Relaxed structures: F-43m AlP(110) on Pnma YScO3(100)

2 cells of AlP(110) on 1 of YScO3(100), with [001] along [001]; the film is strained by +2.1% and −0.9% in the plane and +0.1% along its normal. The learned potential PET-MAD placed the film on the substrate, for up to three pairs of terminations. DFT then relaxed up to 6 Å on each side of the interface, with the rest of the substrate held and the rest of the film rigid, and the same atoms of each slab alone.

The interface (20 Al, 42 O, 20 P, 14 Sc and 14 Y atoms), relaxed in r2SCAN+rVV10:
110
Lattice="5.4169 0 0 0 7.8883 0 0 0 51.2" pbc="T T F"
O 3.432 0.138 6.629
O 3.432 3.809 6.628
O 0.574 1.974 7.076
Y 2.796 5.918 7.302
Sc 5.248 0.116 7.485
Sc 5.247 3.831 7.484
Y 2.654 1.975 7.639
O 4.911 5.918 7.639
O 1.573 4.487 8.584
O 1.574 7.346 8.584
O 4.4 0.506 9.233
O 4.399 3.435 9.231
O 1.989 1.973 9.906
Y 0.148 5.917 9.9
Sc 2.673 0.02 10.269
Sc 2.672 3.925 10.27
O 3.386 5.917 10.516
Y 5.303 1.973 10.66
O 1.044 4.484 11.414
O 1.046 7.349 11.415
O 3.734 0.532 12.026
O 3.734 3.413 12.026
O 0.702 1.972 12.801
Y 2.606 5.916 12.764
Sc 0 0 13.127
Sc 0 3.944 13.127
Y 2.811 1.972 13.491
O 4.715 5.916 13.453
O 1.683 4.476 14.229
O 1.683 7.357 14.229
O 4.392 0.532 14.883
O 4.392 3.413 14.883
Y 0.102 5.916 15.621
O 2.006 1.972 15.659
Sc 2.708 0 15.985
Sc 2.708 3.944 15.985
Y 5.314 1.972 16.349
O 3.41 5.916 16.311
O 1.025 4.476 17.086
O 1.025 7.357 17.086
O 3.734 0.532 17.741
O 3.734 3.413 17.741
O 0.702 1.972 18.516
Y 2.606 5.916 18.478
Sc 0 0 18.842
Sc 0 3.944 18.842
Y 2.811 1.972 19.206
O 4.715 5.916 19.168
O 1.683 4.476 19.944
O 1.683 7.357 19.944
O 4.395 0.54 20.573
O 4.396 3.406 20.574
O 2.041 1.972 21.423
Y 0.079 5.915 21.455
Sc 2.722 3.956 21.637
Sc 2.723 7.875 21.636
O 3.327 5.915 21.931
Y 5.309 1.971 22.042
O 1.096 4.393 22.814
O 1.095 7.438 22.811
O 3.796 0.49 23.392
O 3.794 3.454 23.395
Y 2.675 5.91 24.139
O 0.528 1.971 24.189
O 4.867 5.916 24.19
Y 2.624 1.969 24.543
Sc 0.018 4.016 24.549
Sc 0.019 7.814 24.545
O 1.868 4.136 25.489
O 1.869 7.681 25.486
P 3.963 1.959 26.956
P 4.084 5.901 27.044
Al 2.646 4.041 27.101
Al 2.647 7.768 27.098
Al 5.29 1.958 28.936
P 1.214 3.925 28.971
Al 5.303 5.902 29.015
P 1.215 7.879 28.969
P 3.94 1.957 30.892
Al 2.589 3.921 30.908
P 3.918 5.902 30.928
Al 2.589 7.882 30.907
Al 5.297 1.955 32.842
P 1.218 3.927 32.842
Al 5.297 5.899 32.842
P 1.218 7.872 32.842
P 3.927 1.955 34.775
Al 2.588 3.927 34.775
P 3.927 5.899 34.775
Al 2.588 7.871 34.775
Al 5.297 1.955 36.707
P 1.218 3.927 36.707
Al 5.297 5.899 36.707
P 1.218 7.872 36.707
P 3.927 1.955 38.64
Al 2.588 3.927 38.64
P 3.927 5.899 38.64
Al 2.588 7.871 38.64
Al 5.312 1.958 40.548
Al 5.312 5.902 40.548
P 1.245 3.93 40.585
P 1.245 7.874 40.585
P 3.929 1.955 42.489
P 3.929 5.899 42.489
Al 2.588 3.927 42.576
Al 2.588 7.871 42.576
Al 0.284 1.957 44.004
Al 0.284 5.901 44.004
P 1.362 3.927 44.593
P 1.362 7.871 44.593

The strained slab of F-43m AlP(110) alone (20 Al and 20 P atoms), relaxed in r2SCAN+rVV10:
40
Lattice="5.4169 0 0 0 7.8883 0 0 0 30.72" pbc="T T F"
P 4.046 1.952 6.509
P 4.047 5.895 6.508
Al 2.969 3.924 7.099
Al 2.969 7.867 7.099
Al 5.278 1.948 8.523
Al 5.278 5.892 8.524
P 1.197 3.919 8.613
P 1.197 7.864 8.613
P 3.933 1.945 10.515
P 3.932 5.888 10.515
Al 2.585 3.917 10.552
Al 2.586 7.861 10.552
Al 5.279 1.94 12.461
P 1.201 3.912 12.461
Al 5.279 5.884 12.461
P 1.201 7.856 12.461
P 3.909 1.94 14.393
Al 2.571 3.912 14.393
P 3.909 5.884 14.393
Al 2.571 7.856 14.393
Al 5.279 1.94 16.326
P 1.201 3.912 16.326
Al 5.279 5.884 16.326
P 1.201 7.856 16.326
P 3.909 1.94 18.259
Al 2.571 3.912 18.259
P 3.909 5.884 18.259
Al 2.571 7.856 18.259
Al 5.295 1.942 20.167
P 1.227 3.914 20.204
Al 5.295 5.886 20.167
P 1.227 7.858 20.204
P 3.911 1.94 22.108
P 3.911 5.884 22.108
Al 2.571 3.911 22.195
Al 2.571 7.855 22.195
Al 0.266 1.942 23.623
Al 0.266 5.886 23.623
P 1.344 3.911 24.212
P 1.344 7.856 24.212
